Relaxed surfaces of LiRuTeO6 (P-31c)

Miller indices refer to the conventional cell with roughly a = 5.1 Å, c = 9.3 Å. A slab's termination, or an adsorbate's site, needn't be the most stable one. Unless it was free, the lattice is the bulk crystal's, which may come from another functional.

A (11-22) slab (12 Li, 72 O, 12 Ru and 12 Te atoms, net moment 1.5 μB), relaxed in r2SCAN with the first 36 atoms held:
108
Lattice="8.8711 0 0 0 10.611 0 0 0 27.0692" pbc="T T F"
Li 4.436 3.73 11.697
Li 0 9.035 11.697
O 2.828 0.328 12.508
O 6.042 0.331 12.523
O 1.607 5.634 12.508
O 7.265 5.637 12.523
O 8.858 0.439 12.713
O 4.448 5.744 12.713
Ru 1.473 1.698 12.819
Te 7.384 1.698 12.819
Ru 2.963 7.004 12.819
Te 5.923 7.004 12.819
O 8.858 2.958 12.924
O 4.448 8.263 12.924
O 2.828 3.068 13.129
O 6.042 3.065 13.114
O 1.607 8.374 13.129
O 7.265 8.371 13.114
Li 0 4.973 13.94
Li 4.436 10.278 13.94
O 1.606 1.575 14.767
O 7.264 1.572 14.752
O 2.829 6.88 14.767
O 6.043 6.877 14.752
O 4.423 1.682 14.956
O 0.013 6.988 14.956
Te 2.949 2.942 15.062
Ru 5.908 2.942 15.062
Te 1.487 8.247 15.062
Ru 7.398 8.247 15.062
O 4.423 4.201 15.168
O 0.013 9.507 15.168
O 1.606 4.309 15.357
O 7.264 4.312 15.372
O 2.829 9.614 15.357
O 6.043 9.617 15.372
O 2.217 3.977 7.051
O 2.335 9.121 7.205
O 0.171 0.526 7.901
Li 4.327 1.446 7.943
O 4.462 5.761 7.941
O 7.486 3.123 8.037
Li 0.085 6.769 7.987
O 5.807 8.387 8.093
O 8.784 8.605 8.139
O 4.526 3.286 8.178
Te 7.096 9.659 8.153
Te 6.182 4.347 8.294
Ru 3.135 4.644 8.302
Ru 1.355 9.935 8.316
O 7.34 5.936 8.625
O 2.783 0.704 8.678
O 5.889 0.695 8.656
O 1.691 6.023 8.673
Li 8.645 2.653 9.687
Li 4.716 8.023 9.67
O 2.832 4.358 10.148
O 7.28 9.787 10.107
O 6.025 4.44 10.207
O 1.596 9.694 10.178
Ru 5.925 0.489 10.531
O 0.035 4.523 10.456
O 4.417 9.832 10.47
Te 2.959 0.492 10.577
Te 1.503 5.785 10.566
Ru 7.404 5.79 10.572
O 4.391 1.76 10.714
O 0.041 7.047 10.667
O 1.57 1.826 10.883
O 7.274 1.864 10.887
O 2.87 7.121 10.879
O 6.056 7.159 10.889
Li 0.08 0.964 16.097
Li 4.358 6.273 16.107
O 2.828 2.787 16.992
O 5.987 2.831 16.991
O 1.608 8.09 16.991
O 7.32 8.136 16.991
O 8.837 2.913 17.183
O 4.471 8.218 17.178
Ru 1.469 4.15 17.323
Te 7.364 4.159 17.336
Ru 2.966 9.457 17.324
Te 5.943 9.464 17.337
O 4.464 0.108 17.474
O 8.842 5.414 17.474
O 2.847 5.544 17.55
O 1.59 0.238 17.551
O 7.223 0.356 17.697
O 6.084 5.663 17.697
Li 4.186 1.96 18.222
Li 0.251 7.268 18.225
O 6.976 3.914 19.197
O 1.681 4.047 19.218
O 6.325 9.217 19.197
O 2.757 9.35 19.217
Ru 7.525 0.133 19.547
Te 1.655 0.363 19.466
O 0.059 1.448 19.464
Ru 5.785 5.444 19.547
Te 2.784 5.667 19.463
O 4.378 6.755 19.456
O 2.999 1.509 19.824
O 1.441 6.813 19.83
O 4.388 4.351 19.968
O 0.047 9.648 19.961
O 6.606 0.847 20.724
O 6.705 6.162 20.719

A (11-21) slab (20 Li, 120 O, 20 Ru and 20 Te atoms, net moment 0.7 μB), relaxed in r2SCAN with the first 76 atoms held:
180
Lattice="8.8711 0 0 0 19.2653 0 0 0 28.0179" pbc="T T F"
Te 1.487 2.923 11.538
Ru 7.398 2.923 11.538
Ru 2.963 12.556 11.538
Te 5.923 12.556 11.538
O 0.013 4.123 11.934
O 4.448 13.756 11.934
O 2.829 4.184 12.143
O 7.265 13.816 12.143
Li 4.436 0.686 12.155
O 6.043 4.183 12.158
O 1.606 6.822 12.168
O 7.264 6.823 12.153
Li 0 10.319 12.155
O 1.607 13.816 12.158
O 2.828 16.455 12.153
O 6.042 16.455 12.168
O 4.423 6.882 12.377
O 8.858 16.515 12.377
Te 2.949 8.083 12.773
Ru 5.908 8.083 12.773
Ru 1.473 17.715 12.773
Te 7.384 17.715 12.773
O 4.423 9.283 13.169
O 8.858 18.916 13.169
O 1.607 2.35 13.388
O 7.265 2.349 13.404
Li 0 5.846 13.391
O 1.606 9.343 13.379
O 7.264 9.343 13.394
O 2.829 11.982 13.404
O 6.043 11.982 13.388
Li 4.436 15.479 13.391
O 2.828 18.975 13.394
O 6.042 18.976 13.379
O 4.448 2.409 13.613
O 0.013 12.042 13.613
Ru 2.963 3.61 14.009
Te 5.923 3.61 14.009
Te 1.487 13.242 14.009
Ru 7.398 13.242 14.009
O 4.448 4.81 14.405
O 0.013 14.442 14.405
Li 0 1.373 14.627
O 1.607 4.87 14.63
O 7.265 4.87 14.614
O 2.828 7.509 14.624
O 6.042 7.508 14.639
Li 4.436 11.006 14.627
O 2.829 14.503 14.614
O 6.043 14.502 14.63
O 1.606 17.141 14.639
O 7.264 17.142 14.624
O 8.858 7.569 14.849
O 4.423 17.202 14.849
Ru 1.473 8.769 15.245
Te 7.384 8.769 15.245
Te 2.949 18.402 15.245
Ru 5.908 18.402 15.245
O 4.423 0.337 15.641
O 8.858 9.969 15.641
O 1.606 0.397 15.85
O 7.264 0.396 15.865
O 2.829 3.035 15.875
O 6.043 3.036 15.86
Li 4.436 6.533 15.862
O 2.828 10.029 15.865
O 6.042 10.03 15.85
O 1.607 12.669 15.86
O 7.265 12.668 15.875
Li 0 16.165 15.862
O 0.013 3.096 16.084
O 4.448 12.728 16.084
Te 1.487 4.296 16.48
Ru 7.398 4.296 16.48
Ru 2.963 13.929 16.48
Te 5.923 13.929 16.48
O 6.705 6.431 6.491
O 1.422 5.196 7.358
O 4.414 5.475 7.448
Te 2.699 6.414 7.742
O 4.471 7.969 7.747
O 6.637 11.572 7.716
O 2.217 1.833 7.771
Ru 5.746 6.77 7.838
Li 8.809 8.884 7.967
O 1.522 7.92 8.427
O 3.018 10.535 8.441
O 7.206 8.052 8.513
O 7.483 0.725 8.591
O 0.091 10.639 8.631
O 4.516 0.95 8.718
Li 0.281 4.511 8.859
Te 6.204 1.935 8.997
Te 1.72 11.659 9.007
O 0.05 13.097 8.975
O 6.62 16.614 9.003
Ru 3.151 2.217 9.12
O 4.419 3.425 9.071
Ru 7.563 11.939 9.078
Li 4.503 14.029 9.178
O 6.054 6.1 9.589
O 2.873 13.13 9.643
O 7.393 3.437 9.667
O 1.664 3.48 9.74
O 2.866 6.166 9.662
O 6.127 13.221 9.748
O 1.38 15.681 9.709
O 8.845 6.189 9.927
Li 4.193 9.73 9.934
O 4.313 15.751 9.926
Li 8.597 0.061 10.084
Ru 1.481 7.392 10.29
Te 7.377 7.405 10.298
Te 2.692 16.788 10.268
O 4.392 18.197 10.334
Ru 5.739 17.032 10.377
O 8.845 8.602 10.686
O 7.264 11.263 10.817
O 2.843 1.598 10.891
O 6.03 1.674 10.91
O 6.002 8.635 10.904
O 2.828 8.662 10.919
O 1.578 11.313 10.884
O 1.537 18.281 10.897
O 7.207 18.283 10.966
Li 4.339 5.272 11.106
O 4.471 11.35 11.121
O 0.024 1.698 11.197
Li 0.233 14.886 11.196
Li 4.634 1.956 16.809
O 4.463 15.155 16.815
O 0.027 5.487 16.922
O 6.01 5.587 17.017
Li 8.758 11.531 16.984
O 2.784 17.829 17.039
O 1.557 8.21 17.085
O 7.274 8.167 17.085
O 1.595 15.175 17.104
O 7.278 15.252 17.123
O 5.955 17.854 17.096
O 2.783 5.666 17.166
O 4.41 8.261 17.242
Ru 1.292 19.093 17.65
Te 2.953 9.422 17.733
Ru 5.914 9.424 17.746
O 0.007 17.893 17.669
Te 7.116 0.108 17.777
Li 4.168 16.8 17.925
O 8.798 1.105 18.021
Li 8.625 7.156 18.125
O 4.411 10.636 18.12
O 5.773 1.224 18.233
O 1.912 3.646 18.249
O 7.173 3.76 18.312
O 7.3 10.677 18.328
O 2.962 13.416 18.341
O 6.099 13.367 18.274
O 1.618 10.749 18.419
Ru 3.056 5.067 18.943
Te 6.067 5.267 18.907
O 8.852 13.419 18.94
Ru 7.587 14.626 18.897
O 2.202 0.185 19.015
Te 1.772 14.918 19.021
O 4.465 6.342 19.08
O 4.45 3.902 19.156
Li 4.733 12.303 19.172
O 0.077 15.894 19.298
O 3.051 16.129 19.416
O 2.675 8.742 19.479
O 5.991 8.883 19.534
O 7.39 6.295 19.567
O 2.132 5.528 20.226
O 0.037 8.854 20.241
Ru 1.329 10.044 20.161
O 6.655 15.005 20.247
Te 7.148 10.409 20.253
O 8.834 11.346 20.545
O 5.879 11.63 20.65
O 2.269 10.451 21.486

A (10-11) slab (12 Li, 72 O, 12 Ru and 12 Te atoms), relaxed in r2SCAN with the first 40 atoms held:
108
Lattice="10.2475 0 0 2.5612 10.2839 0 0 0 26.0928" pbc="T T F"
O 6.742 8.291 10.867
O 11.865 8.291 10.867
O 5.815 5.309 11.218
O 10.939 5.309 11.218
Te 5.119 9.187 11.434
Te 10.242 9.187 11.434
O 1.608 2.726 11.758
O 6.731 2.726 11.758
Li 2.549 6.459 11.764
Li 7.673 6.459 11.764
O 3.491 10.191 11.769
O 8.614 10.191 11.769
Te 5.103 3.73 12.094
Te 10.227 3.73 12.094
O 4.407 7.608 12.31
O 9.531 7.608 12.31
O 3.48 4.626 12.66
O 8.604 4.626 12.66
O 4.184 2.203 12.861
O 9.307 2.203 12.861
O 5.82 9.505 13.213
O 10.943 9.505 13.213
Ru 2.542 3.092 13.431
Ru 7.666 3.092 13.431
Li 5.108 0.36 13.768
Li 10.232 0.36 13.768
O 6.028 4.098 13.762
O 11.152 4.098 13.762
O 6.75 6.907 13.774
O 11.874 6.907 13.774
Ru 5.112 7.913 14.104
Ru 10.236 7.913 14.104
O 1.834 1.5 14.323
O 6.958 1.5 14.323
O 3.471 8.802 14.674
O 8.594 8.802 14.674
O 4.174 6.379 14.875
O 9.297 6.379 14.875
O 3.247 3.397 15.226
O 8.371 3.397 15.226
O 3.216 7.187 7.201
O 8.339 7.187 7.201
Te 4.803 1.102 7.602
Te 9.926 1.102 7.602
O 4.107 4.638 7.816
O 9.231 4.638 7.816
O 3.187 1.815 7.944
O 8.311 1.815 7.944
Li 4.799 7.988 8.129
Li 9.923 7.988 8.129
Te 2.592 5.815 8.217
Te 7.716 5.815 8.217
O 6.977 9.598 8.271
O 12.101 9.598 8.271
O 5.976 6.567 8.645
O 11.099 6.567 8.645
O 1.553 4.165 8.684
O 6.677 4.165 8.684
O 0.641 1.224 9.28
O 5.765 1.224 9.28
Ru 5.112 4.99 9.414
Ru 10.236 4.99 9.414
Li 2.558 2.299 9.796
Li 7.682 2.299 9.796
O 4.191 8.852 9.756
O 9.314 8.852 9.756
O 3.409 6.022 9.896
O 8.532 6.022 9.896
Ru 2.543 9.85 10.102
Ru 7.667 9.85 10.102
O 4.378 3.397 10.348
O 9.502 3.397 10.348
O 3.471 0.437 10.685
O 8.595 0.437 10.685
Li 5.104 4.659 15.475
Li 10.228 4.659 15.475
Te 2.552 7.287 15.474
Te 7.676 7.287 15.474
O 6.023 8.307 15.746
O 11.147 8.307 15.746
O 4.225 0.696 15.906
O 9.349 0.696 15.906
Te 2.578 1.81 16.121
Te 7.702 1.81 16.121
O 1.651 5.737 16.341
O 6.774 5.738 16.341
O 1.691 0.289 16.842
O 6.815 0.289 16.842
O 1.003 2.712 16.889
O 6.127 2.712 16.889
O 3.146 7.626 17.198
O 8.27 7.626 17.198
Li 4.746 8.705 17.31
Li 9.87 8.705 17.31
Ru 5.13 1.225 17.456
Ru 10.253 1.225 17.456
O 3.611 2.375 17.641
O 8.735 2.375 17.641
Ru 1.668 6.205 18.208
Ru 6.792 6.205 18.208
O 5.619 4.992 18.527
O 10.742 4.992 18.527
O 5.926 7.625 18.591
O 11.05 7.625 18.591
O 5.099 0.407 18.893
O 10.223 0.408 18.893
O 2.973 5.721 19.135
O 8.097 5.722 19.136

A (2-1-14) slab (12 Li, 72 O, 12 Ru and 12 Te atoms), relaxed in r2SCAN with the first 48 atoms held:
108
Lattice="8.8711 0 0 0 13.8248 0 0 0 25.8387" pbc="T T F"
O 2.829 5.851 10.66
O 6.043 5.865 10.654
O 2.828 12.777 10.654
O 6.042 12.764 10.66
O 0.013 5.691 10.808
O 8.858 12.603 10.808
O 4.423 1.048 11.587
O 4.448 7.961 11.587
O 1.606 0.888 11.735
O 7.264 0.874 11.741
O 1.607 7.787 11.741
O 7.265 7.801 11.735
Li 0 2.419 12.058
Te 1.487 5.875 12.058
Ru 7.398 5.875 12.058
Li 0 9.332 12.058
Ru 1.473 12.788 12.058
Te 7.384 12.788 12.058
O 1.607 3.964 12.376
O 7.265 3.95 12.382
O 1.606 10.863 12.382
O 7.264 10.877 12.376
O 4.448 3.79 12.53
O 4.423 10.703 12.53
O 0.013 6.06 13.309
O 8.858 12.972 13.309
O 2.829 5.9 13.457
O 6.043 5.886 13.463
O 2.828 12.798 13.463
O 6.042 12.812 13.457
Li 4.436 0.518 13.78
Ru 2.963 3.974 13.78
Te 5.923 3.974 13.78
Li 4.436 7.431 13.78
Te 2.949 10.887 13.78
Ru 5.908 10.887 13.78
O 2.829 2.049 14.104
O 6.043 2.063 14.098
O 2.828 8.976 14.098
O 6.042 8.962 14.104
O 0.013 1.889 14.252
O 8.858 8.802 14.252
O 4.448 4.159 15.031
O 4.423 11.071 15.031
O 1.607 3.985 15.185
O 7.265 3.999 15.179
O 1.606 10.911 15.179
O 7.264 10.897 15.185
O 2.946 2.65 7.124
O 5.925 9.562 7.124
O 0.19 2.315 7.463
O 8.681 9.227 7.463
Ru 1.771 2.763 8.29
Ru 7.101 9.675 8.29
O 1.398 4.455 8.393
O 7.473 11.367 8.393
Te 7.526 2.876 8.769
Te 1.345 9.789 8.769
O 1.657 0.825 8.913
O 7.202 0.948 8.853
O 7.214 7.738 8.913
O 1.669 7.861 8.853
O 4.42 0.616 9.109
Li 0.082 6.748 9.081
O 4.451 7.528 9.109
Li 8.79 13.661 9.081
O 2.836 2.787 9.927
O 6.035 9.7 9.927
O 0.011 2.836 10.007
O 8.861 9.748 10.007
O 5.971 2.786 10.095
O 2.9 9.698 10.095
Te 2.955 0.869 10.33
Ru 5.895 0.899 10.324
Ru 2.976 7.811 10.324
Te 5.916 7.781 10.33
Li 4.389 4.292 10.612
Li 4.482 11.204 10.612
Li 8.825 5.558 15.226
Li 0.046 12.47 15.226
Ru 7.412 2.039 15.515
Te 1.48 2.068 15.509
Ru 1.459 8.951 15.515
Te 7.391 8.981 15.509
O 7.335 0.151 15.743
O 1.536 7.064 15.743
O 4.425 0.101 15.832
O 4.446 7.014 15.832
O 1.6 0.15 15.912
O 7.271 7.063 15.912
O 0.015 2.321 16.73
O 8.856 9.234 16.73
Li 4.517 3.101 16.758
Li 4.354 10.014 16.758
O 2.779 2.112 16.925
O 6.092 9.025 16.925
O 6.104 1.989 16.986
O 2.767 8.902 16.986
Te 5.781 0.061 17.069
Te 3.091 6.974 17.069
O 5.834 5.395 17.446
O 3.037 12.307 17.446
Ru 2.665 0.175 17.548
Ru 6.206 7.087 17.548
O 4.246 0.623 18.376
O 4.625 7.535 18.376
O 1.489 0.287 18.714
O 7.382 7.199 18.714

A (11-20) slab (12 Li, 72 O, 12 Ru and 12 Te atoms), relaxed in r2SCAN with the first 48 atoms held:
108
Lattice="8.8711 0 0 0 9.2812 0 0 0 30.5357" pbc="T T F"
O 4.448 3.379 12.122
O 4.423 8.02 12.122
O 7.265 3.382 12.34
O 1.606 8.022 12.34
O 1.607 3.377 12.354
O 7.264 8.018 12.354
O 2.829 1.277 13.066
O 6.043 1.282 13.052
O 2.828 5.923 13.052
O 6.042 5.918 13.066
O 0.013 1.28 13.284
O 8.858 5.921 13.284
Li 4.436 0.011 13.985
Te 1.487 2.331 13.985
Ru 7.398 2.331 13.985
Li 4.436 4.652 13.985
Ru 1.473 6.972 13.985
Te 7.384 6.972 13.985
O 0.013 3.383 14.687
O 8.858 8.023 14.687
O 2.829 3.385 14.905
O 6.043 3.381 14.919
O 2.828 8.021 14.919
O 6.042 8.026 14.905
O 1.607 1.286 15.616
O 7.265 1.281 15.631
O 1.606 5.922 15.631
O 7.264 5.926 15.616
O 4.448 1.284 15.849
O 4.423 5.924 15.849
Li 0 0.015 16.55
Ru 2.963 2.335 16.55
Te 5.923 2.335 16.55
Li 0 4.655 16.55
Te 2.949 6.976 16.55
Ru 5.908 6.976 16.55
O 4.448 3.386 17.252
O 4.423 8.027 17.252
O 1.607 3.384 17.484
O 7.265 3.389 17.47
O 1.606 8.03 17.47
O 7.264 8.025 17.484
O 2.829 1.285 18.196
O 6.043 1.289 18.181
O 2.828 5.93 18.181
O 6.042 5.925 18.196
O 0.013 1.287 18.414
O 8.858 5.928 18.414
O 7 3.555 7.528
O 1.871 8.196 7.528
O 5.872 1.164 8.138
O 2.999 5.805 8.138
O 8.501 1.176 8.186
O 0.37 5.817 8.186
Ru 7.123 2.282 8.614
Ru 1.748 6.922 8.614
Te 1.341 2.316 8.857
Te 7.53 6.956 8.857
O 8.792 3.344 9.496
Li 4.242 4.53 9.456
O 0.079 7.984 9.496
Li 4.629 9.17 9.456
O 2.758 3.378 9.815
O 5.875 3.374 9.809
O 2.996 8.015 9.809
O 6.113 8.019 9.815
O 1.573 1.241 10.437
O 7.298 5.882 10.437
O 7.227 1.353 10.45
O 1.644 5.994 10.45
O 4.434 1.265 10.76
O 4.437 5.905 10.76
Li 8.835 4.606 11.325
Li 0.036 9.246 11.325
Ru 2.944 2.326 11.42
Te 5.928 2.338 11.418
Te 2.943 6.979 11.418
Ru 5.927 6.966 11.42
Te 1.493 2.328 19.117
Ru 7.38 2.341 19.116
Ru 1.491 6.981 19.116
Te 7.379 6.969 19.117
Li 4.4 0.06 19.211
Li 4.471 4.701 19.211
O 8.87 3.402 19.776
O 0.001 8.043 19.776
O 2.792 3.313 20.085
O 6.008 3.425 20.099
O 6.079 7.954 20.085
O 2.863 8.066 20.099
O 1.439 1.293 20.727
O 7.194 1.288 20.72
O 1.677 5.929 20.72
O 7.432 5.933 20.727
O 4.356 1.323 21.039
O 4.515 5.964 21.039
Li 8.678 0.137 21.08
Li 0.193 4.777 21.08
Te 5.777 2.35 21.679
Te 3.094 6.991 21.679
Ru 2.688 2.385 21.922
Ru 6.183 7.026 21.922
O 4.066 3.491 22.35
O 4.805 8.131 22.35
O 1.436 3.503 22.397
O 7.435 8.144 22.397
O 2.565 1.112 23.007
O 6.306 5.752 23.007
